Relaxed surfaces of ThK2Li6Te6 (R-3)

Miller indices refer to the conventional cell with roughly a = 8.1 Å, c = 22.4 Å. A slab's termination, or an adsorbate's site, needn't be the most stable one. Unless it was free, the lattice is the bulk crystal's, which may come from another functional.

A (2-1-13) slab (6 K, 18 Li, 18 Te and 3 Th atoms), relaxed in r2SCAN+rVV10:
45
Lattice="8.8596 0 0 3.709 13.5426 0 0 0 25.0533" pbc="T T F"
Li 10.38 9.263 8.17
Li 9.274 4.843 8.254
Li 8.087 0.221 8.438
Te 0.929 2.257 8.549
K 4.007 3.686 8.64
K 6.445 12.911 8.649
Te 2.463 6.79 8.718
Te 3.552 10.987 8.689
Te 6.773 5.73 9.078
Te 7.871 9.82 9.094
Th 5.136 8.343 9.262
Te 5.662 0.822 9.45
Li 7.547 2.821 10.003
Li 8.8 7.382 9.998
Li 9.942 11.729 10.091
Li 1.437 1.978 11.272
Li 2.855 6.342 11.49
Li 4.038 11.271 11.49
Te 3.495 3.721 12.222
Te 4.63 8.477 12.222
Te 6.091 13.052 12.247
Th 5.151 1.016 12.527
K 6.373 5.49 12.5
K 7.637 10.085 12.553
Te 7.919 2.522 12.806
Te 9.38 7.097 12.832
Te 10.515 11.853 12.832
Li 9.973 4.303 13.563
Li 11.155 9.232 13.563
Li 8.865 0.053 13.781
Li 4.069 3.845 14.963
Li 5.21 8.192 15.055
Li 6.463 12.754 15.05
Te 4.64 1.209 15.603
Th 8.874 7.231 15.792
Te 6.139 5.754 15.959
Te 7.237 9.844 15.975
Te 2.688 8.784 16.335
K 7.566 2.663 16.405
Te 1.598 4.587 16.364
K 10.003 11.888 16.413
Te 4.222 13.318 16.504
Li 2.215 1.811 16.615
Li 4.736 10.731 16.799
Li 3.63 6.311 16.883

A (10-11) slab (4 K, 12 Li, 12 Te and 2 Th atoms), relaxed in r2SCAN+rVV10:
30
Lattice="8.1068 0 0 -4.0534 7.878 0 0 0 28.6846" pbc="T T F"
K 0.108 7.381 8.346
Te 1.225 1.168 8.43
Te 2.627 5.374 9.462
Li 0.089 3.274 9.825
Li 5.078 4.454 9.948
Li 2.834 2.567 10.165
Te 5.627 1.882 10.379
Th 4.043 7.809 10.888
Te -1.468 6.008 11.468
Li 1.319 5.244 11.868
Te 1.185 2.506 12.497
Li -1.491 3.353 12.552
K 4.045 0.702 13.188
Te 2.813 6.69 13.654
Li -2.665 5.911 14.117
Li 2.665 4.053 14.568
Te 5.294 3.273 15.031
K 0.009 1.384 15.497
Li 1.491 6.611 16.132
Te -1.185 7.457 16.188
Li -1.319 4.719 16.817
Te 1.468 3.956 17.217
Th 4.064 2.155 17.796
Te 6.533 0.203 18.306
Li -2.834 7.397 18.519
Li 3.029 5.51 18.737
Li -0.089 6.69 18.859
Te 5.48 4.59 19.223
Te 2.829 0.917 20.254
K -0.108 2.583 20.338

A (0001) slab (4 K, 12 Li, 12 Te and 2 Th atoms), relaxed in r2SCAN+rVV10:
30
Lattice="8.1068 0 0 -4.0534 7.0207 0 0 0 28.7312" pbc="T T F"
Li 5.286 0.003 8.022
Li 1.412 2.441 8.022
Li 5.461 4.577 8.022
Te -1.252 2.18 8.641
Te 2.792 4.847 8.641
Te -1.54 7.015 8.641
Th 0 0 10.596
K 4.053 2.34 10.608
K 0 4.68 10.633
Te 5.599 0.033 12.536
Te 1.282 2.155 12.536
Te 5.278 4.833 12.536
Li -1.357 2.46 13.395
Li 2.602 4.615 13.395
Li -1.244 6.966 13.395
Li 5.505 0.065 15.336
Li 1.357 2.22 15.336
Li 5.298 4.735 15.336
Te -1.282 2.526 16.195
Te 2.507 4.647 16.195
Te -1.225 6.868 16.195
K 0 0 18.098
K 4.053 2.34 18.123
Th 0 4.68 18.135
Te 1.252 2.501 20.09
Te -2.514 4.686 20.09
Te 1.261 6.854 20.09
Li 2.645 0.104 20.709
Li 6.694 2.239 20.709
Li 2.82 4.678 20.709

A (01-12) slab (4 K, 12 Li, 12 Te and 2 Th atoms), relaxed in r2SCAN+rVV10:
30
Lattice="8.1068 0 0 0 8.8596 0 0 0 28.6192" pbc="T T F"
Te 6.887 0.762 8.53
K 4.027 2.636 8.985
Li 0.321 7.435 9.324
Li 5.205 8.212 10.064
Te 1.315 4.279 10.347
Te 2.525 8.668 10.37
Th 0.043 1.521 11.208
Li 7.068 4.982 11.279
Li 1.546 6.622 11.988
Te 6.876 7.477 12.13
Te 5.526 3.065 12.249
Li 2.766 3.81 12.762
K 4.039 0.208 13.371
Li 5.468 5.438 13.845
Te 1.205 1.967 14.172
Te 2.848 6.067 14.447
Li 6.692 2.596 14.774
K 0.015 7.826 15.248
Li 1.288 4.224 15.857
Te 6.635 4.969 16.37
Te 5.284 0.557 16.489
Li 2.507 1.412 16.631
Li 5.092 3.052 17.34
Th 4.011 6.513 17.411
Te 1.528 8.226 18.249
Te 2.739 3.755 18.272
Li 6.956 8.681 18.556
Li 3.733 0.599 19.295
K 0.027 5.398 19.634
Te 5.273 7.272 20.089
